Relaxed structures: HgGa4Sb4Te

In HgGa4Sb4Te, one Sb atom in 16 (site 3 of 4) was replaced by As, Sn or Bi. All runs used one cell of 40 atoms, in which the atoms and the lattice relaxed.

HgGa4Sb4Te (R3m), relaxed in r2SCAN:
{"group": "R3m", "cell": {"a": 4.379, "c": 54.227}, "sites": [["Ga", "3a", 0, 0, 0.1961], ["Ga", "3a", 0, 0, 0.3994], ["Ga", "3a", 0, 0, 0.5942], ["Ga", "3a", 0, 0, 0.7978], ["Hg", "3a", 0, 0, 0.0001], ["Sb", "3a", 0, 0, 0.0504], ["Sb", "3a", 0, 0, 0.2452], ["Sb", "3a", 0, 0, 0.4485], ["Sb", "3a", 0, 0, 0.8468], ["Te", "3a", 0, 0, 0.6427]]}

HgGa4Sb4Te (R3m), relaxed in PBEsol:
{"group": "R3m", "cell": {"a": 4.364, "c": 53.916}, "sites": [["Ga", "3a", 0, 0, 0.2023], ["Ga", "3a", 0, 0, 0.4056], ["Ga", "3a", 0, 0, 0.6008], ["Ga", "3a", 0, 0, 0.8038], ["Hg", "3a", 0, 0, 0.0002], ["Sb", "3a", 0, 0, 0.1531], ["Sb", "3a", 0, 0, 0.5516], ["Sb", "3a", 0, 0, 0.7546], ["Sb", "3a", 0, 0, 0.9499], ["Te", "3a", 0, 0, 0.3569]]}

As substituting for Sb (site 3 of 4) in HgGa4Sb4Te (R3m), 1 in 16, relaxed in r2SCAN:
{"group": "R3m", "cell": {"a": 8.725, "c": 54.059}, "sites": [["As", "3a", 0, 0, 0.4486], ["Ga", "3a", 0, 0, 0.1946], ["Ga", "3a", 0, 0, 0.4022], ["Ga", "3a", 0, 0, 0.5949], ["Ga", "3a", 0, 0, 0.7976], ["Ga", "9b", 0.0003, 0.5002, 0.1962], ["Ga", "9b", 0.0005, 0.5002, 0.3995], ["Ga", "9b", 0.1672, 0.3345, 0.9272], ["Ga", "9b", 0.1735, 0.3471, 0.1302], ["Hg", "3a", 0, 0, 0], ["Hg", "9b", 0.0037, 0.5019, 0.0007], ["Sb", "3a", 0, 0, 0.0504], ["Sb", "3a", 0, 0, 0.2441], ["Sb", "3a", 0, 0, 0.8468], ["Sb", "9b", 0.0009, 0.5005, 0.2453], ["Sb", "9b", 0.003, 0.5015, 0.0511], ["Sb", "9b", 0.1667, 0.3334, 0.7818], ["Sb", "9b", 0.1683, 0.3367, 0.1795], ["Te", "3a", 0, 0, 0.6437], ["Te", "9b", 0.1671, 0.3342, 0.9759]]}

As substituting for Sb (site 3 of 4) in HgGa4Sb4Te (R3m), 1 in 16, relaxed in PBEsol:
{"group": "R3m", "cell": {"a": 8.696, "c": 53.731}, "sites": [["As", "3a", 0, 0, 0.4485], ["Ga", "3a", 0, 0, 0.1945], ["Ga", "3a", 0, 0, 0.402], ["Ga", "3a", 0, 0, 0.5952], ["Ga", "3a", 0, 0, 0.7975], ["Ga", "9b", 0.0003, 0.5002, 0.1962], ["Ga", "9b", 0.0003, 0.5002, 0.3993], ["Ga", "9b", 0.1673, 0.3347, 0.9274], ["Ga", "9b", 0.1736, 0.3473, 0.1301], ["Hg", "3a", 0, 0, 0.9995], ["Hg", "9b", 0.0033, 0.5017, 0.0004], ["Sb", "3a", 0, 0, 0.0501], ["Sb", "3a", 0, 0, 0.2442], ["Sb", "3a", 0, 0, 0.8469], ["Sb", "9b", 0.001, 0.5005, 0.2455], ["Sb", "9b", 0.0031, 0.5015, 0.051], ["Sb", "9b", 0.1668, 0.3337, 0.7818], ["Sb", "9b", 0.1684, 0.3368, 0.1795], ["Te", "3a", 0, 0, 0.6442], ["Te", "9b", 0.1672, 0.3344, 0.9763]]}

Sn substituting for Sb (site 3 of 4) in HgGa4Sb4Te (R3m), 1 in 16, relaxed in r2SCAN:
{"group": "R3m", "cell": {"a": 8.74, "c": 54.415}, "sites": [["Ga", "3a", 0, 0, 0.0937], ["Ga", "3a", 0, 0, 0.2974], ["Ga", "3a", 0, 0, 0.6967], ["Ga", "3a", 0, 0, 0.9003], ["Ga", "9b", 0.0002, 0.5001, 0.6959], ["Ga", "9b", 0.0007, 0.5003, 0.0943], ["Ga", "9b", 0.0013, 0.5007, 0.8997], ["Ga", "9b", 0.1695, 0.3389, 0.631], ["Hg", "3a", 0, 0, 0.5007], ["Hg", "9b", 0.168, 0.336, 0.8336], ["Sb", "3a", 0, 0, 0.3464], ["Sb", "3a", 0, 0, 0.5507], ["Sb", "3a", 0, 0, 0.7455], ["Sb", "9b", 0.0011, 0.5005, 0.5502], ["Sb", "9b", 0.002, 0.501, 0.3466], ["Sb", "9b", 0.167, 0.3341, 0.0782], ["Sb", "9b", 0.1679, 0.3357, 0.282], ["Sn", "3a", 0, 0, 0.9483], ["Te", "3a", 0, 0, 0.142], ["Te", "9b", 0.0004, 0.5002, 0.1427]]}

Sn substituting for Sb (site 3 of 4) in HgGa4Sb4Te (R3m), 1 in 16, relaxed in PBEsol:
{"group": "R3m", "cell": {"a": 8.71, "c": 54.088}, "sites": [["Ga", "3a", 0, 0, 0.0999], ["Ga", "3a", 0, 0, 0.3031], ["Ga", "3a", 0, 0, 0.7027], ["Ga", "3a", 0, 0, 0.9062], ["Ga", "9b", 0.0054, 0.5027, 0.7023], ["Ga", "9b", 0.1668, 0.3335, 0.6374], ["Ga", "9b", 0.1671, 0.3342, 0.2388], ["Ga", "9b", 0.1673, 0.3346, 0.4338], ["Hg", "3a", 0, 0, 0.4997], ["Hg", "9b", 0.0025, 0.5013, 0.5001], ["Sb", "3a", 0, 0, 0.2542], ["Sb", "3a", 0, 0, 0.4496], ["Sb", "3a", 0, 0, 0.6536], ["Sb", "9b", 0.0008, 0.5004, 0.255], ["Sb", "9b", 0.0026, 0.5013, 0.0514], ["Sb", "9b", 0.1673, 0.3345, 0.7834], ["Sb", "9b", 0.1678, 0.3355, 0.9866], ["Sn", "3a", 0, 0, 0.0518], ["Te", "3a", 0, 0, 0.8576], ["Te", "9b", 0.1669, 0.3338, 0.1902]]}

Bi substituting for Sb (site 3 of 4) in HgGa4Sb4Te (R3m), 1 in 16, relaxed in r2SCAN:
{"group": "R3m", "cell": {"a": 8.775, "c": 54.309}, "sites": [["Bi", "3a", 0, 0, 0.4484], ["Ga", "3a", 0, 0, 0.1968], ["Ga", "3a", 0, 0, 0.3982], ["Ga", "3a", 0, 0, 0.5938], ["Ga", "3a", 0, 0, 0.7978], ["Ga", "9b", 0.0004, 0.5002, 0.5943], ["Ga", "9b", 0.0055, 0.5028, 0.7982], ["Ga", "9b", 0.1668, 0.3335, 0.7327], ["Ga", "9b", 0.1668, 0.3336, 0.5294], ["Hg", "3a", 0, 0, 0.0002], ["Hg", "9b", 0.1675, 0.3351, 0.3332], ["Sb", "3a", 0, 0, 0.0504], ["Sb", "3a", 0, 0, 0.2457], ["Sb", "3a", 0, 0, 0.8468], ["Sb", "9b", 0.0001, 0.5001, 0.4485], ["Sb", "9b", 0.0012, 0.5006, 0.8471], ["Sb", "9b", 0.1669, 0.3338, 0.5785], ["Sb", "9b", 0.1673, 0.3347, 0.3834], ["Te", "3a", 0, 0, 0.6423], ["Te", "9b", 0.0003, 0.5002, 0.6428]]}

Bi substituting for Sb (site 3 of 4) in HgGa4Sb4Te (R3m), 1 in 16, relaxed in PBEsol:
{"group": "R3m", "cell": {"a": 8.745, "c": 53.986}, "sites": [["Bi", "3a", 0, 0, 0.4483], ["Ga", "3a", 0, 0, 0.1969], ["Ga", "3a", 0, 0, 0.3979], ["Ga", "3a", 0, 0, 0.594], ["Ga", "3a", 0, 0, 0.7978], ["Ga", "9b", 0.0005, 0.5003, 0.5945], ["Ga", "9b", 0.0055, 0.5028, 0.7981], ["Ga", "9b", 0.1668, 0.3336, 0.5295], ["Ga", "9b", 0.1668, 0.3336, 0.7325], ["Hg", "3a", 0, 0, 0.9998], ["Hg", "9b", 0.1675, 0.335, 0.3328], ["Sb", "3a", 0, 0, 0.0502], ["Sb", "3a", 0, 0, 0.2459], ["Sb", "3a", 0, 0, 0.8469], ["Sb", "9b", 0.0002, 0.5001, 0.4485], ["Sb", "9b", 0.0013, 0.5006, 0.8472], ["Sb", "9b", 0.1669, 0.3338, 0.5787], ["Sb", "9b", 0.1674, 0.3348, 0.3832], ["Te", "3a", 0, 0, 0.6427], ["Te", "9b", 0.0003, 0.5001, 0.6433]]}
